Relaxed structures: P-4m2 AlInAs2(001) [zincblende (100)] on C2/c Li3TaO4(001)

2 cells of AlInAs2(001) on 1 of Li3TaO4(001), with [110] along [1-10]; the film is strained by +2.2% and +1.8% in the plane and −2.2% along its normal. The learned potential PET-MAD placed the film on the substrate, for up to three pairs of terminations. DFT then relaxed up to 6 Å on each side of the interface, with the rest of the substrate held and the rest of the film rigid, and the same atoms of each slab alone.

The strained slab of P-4m2 AlInAs2(001) [zincblende (100)] alone (8 Al, 16 As and 8 In atoms), relaxed in r2SCAN+rVV10:
32
Lattice="5.9714 0 0 -0.0198 5.9714 0 0 0 33.6" pbc="T T F"
In 3.79 5.32 6.48
As 5.551 1.095 6.735
As 2.05 3.575 6.737
Al 3.8 2.335 8.137
Al 0.804 5.32 8.137
As 2.322 0.832 9.479
As 5.284 3.832 9.48
In 0.817 2.331 11.041
In 3.793 5.317 11.041
As 5.3 0.84 12.61
As 2.304 3.826 12.61
Al 3.802 2.331 13.925
Al 0.806 5.316 13.925
As 2.314 0.839 15.244
As 5.29 3.824 15.244
In 0.817 2.331 16.806
In 3.793 5.317 16.806
As 5.3 0.84 18.375
As 2.304 3.826 18.375
Al 3.802 2.331 19.691
Al 0.806 5.316 19.691
As 2.314 0.839 21.01
As 5.29 3.824 21.01
In 0.817 2.331 22.572
In 3.793 5.317 22.572
As 5.31 0.847 24.143
As 2.298 3.815 24.137
Al 3.803 2.331 25.481
Al 0.809 5.313 25.477
As 2.566 0.586 26.879
As 5.036 4.083 26.878
In 0.805 2.325 27.043

The interface (8 Al, 16 As, 8 In, 30 Li, 40 O and 10 Ta atoms), relaxed in r2SCAN+rVV10:
112
Lattice="5.9714 0 0 -0.0198 5.9714 0 0 0 56" pbc="T T F"
O 3.631 5.465 7.022
O 0.967 1.978 7.097
Li 5.227 0.831 7.228
Li 2.076 3.593 7.317
Li 5.08 4.143 7.328
Ta 2.146 0.547 7.518
O 3.642 2.212 7.538
O 0.797 5.197 7.461
Li 0.748 2.277 9.35
O 2.333 0.769 9.401
Ta 3.948 2.307 9.434
O 5.16 3.726 9.397
O 5.179 0.869 9.518
Li 0.451 5.229 9.472
O 2.318 3.642 9.566
Li 3.829 5.284 9.644
O 3.622 2.334 11.43
Li 2.15 0.758 11.47
Li 5.468 0.767 11.522
Ta 2.029 3.725 11.527
O 0.794 5.15 11.475
O 0.797 2.309 11.592
Li 5.204 3.742 11.64
O 3.643 5.137 11.631
O 5.162 0.693 13.535
Li 3.721 2.259 13.488
O 2.324 3.819 13.492
O 2.313 0.696 13.638
Li 0.752 1.988 13.583
Ta 3.718 5.433 13.591
O 5.136 3.837 13.681
Li 0.727 5.316 13.671
Li 2.231 1.005 15.649
O 0.669 2.297 15.594
Ta 5.217 3.532 15.641
Li 2.236 3.648 15.561
O 3.798 5.127 15.552
Li 5.233 0.734 15.745
O 3.792 2.3 15.697
O 0.639 5.145 15.74
O 2.183 0.684 17.65
O 5.298 3.829 17.607
Li 3.733 5.22 17.603
Li 3.472 2.25 17.698
Ta 0.935 5.227 17.706
O 5.327 0.669 17.796
Li 0.829 2.236 17.786
O 2.175 3.807 17.753
O 3.781 2.169 19.71
Li 5.127 3.74 19.677
O 0.63 5.307 19.667
Ta 5.021 0.749 19.757
Li 2.484 3.726 19.765
O 3.774 5.292 19.813
Li 2.223 0.756 19.86
O 0.658 2.147 19.856
O 5.313 0.838 21.72
Li 0.712 5.252 21.743
Ta 0.738 2.447 21.819
O 2.164 3.669 21.762
Li 3.708 4.989 21.819
O 2.15 0.84 21.931
Li 3.726 2.313 21.908
O 5.286 3.678 21.872
O 0.83 2.155 23.782
Li 5.213 4.033 23.831
O 3.613 5.287 23.823
Ta 2.209 0.55 23.89
Li 5.191 0.721 23.882
O 0.771 5.298 23.922
O 3.63 2.123 23.997
Li 2.263 3.712 23.98
Li 0.808 2.486 25.764
O 5.202 3.691 25.79
Li 3.807 5.179 25.844
O 2.238 0.784 25.901
Ta 3.915 2.374 25.943
Li 0.394 5.259 25.933
O 5.067 0.825 25.999
O 2.422 3.583 26.011
In 2.041 0.55 28.111
As 3.786 2.264 28.787
As 0.328 4.8 28.777
Al 5.121 0.562 30.142
Al 2.074 3.605 30.133
As 0.622 2.077 31.468
As 3.577 5.078 31.47
In 2.108 0.591 33.029
In 5.084 3.577 33.029
As 3.595 2.086 34.598
As 0.599 5.072 34.598
Al 5.093 0.591 35.913
Al 2.097 3.576 35.913
As 0.609 2.084 37.232
As 3.585 5.07 37.232
In 2.108 0.591 38.795
In 5.084 3.577 38.795
As 3.595 2.086 40.364
As 0.599 5.072 40.364
Al 5.093 0.591 41.679
Al 2.097 3.576 41.679
As 0.609 2.084 42.998
As 3.585 5.07 42.998
In 2.108 0.591 44.56
In 5.084 3.577 44.56
As 3.606 2.093 46.131
As 0.594 5.061 46.126
Al 5.095 0.587 47.465
Al 2.098 3.577 47.469
As 0.861 1.832 48.867
As 3.332 5.329 48.866
In 5.072 3.571 49.031
